Relaxed crystal structures

Mn3Ge (Cmcm), relaxed in r2SCAN:
{"group": "Cmcm", "cell": {"a": 3.839, "b": 16.943, "c": 3.688}, "sites": [["Mn", "4c", 0, 0.0583, 0.25], ["Mn", "4c", 0, 0.4409, 0.25], ["Mn", "4c", 0, 0.8126, 0.25], ["Ge", "4c", 0, 0.6627, 0.25]]}
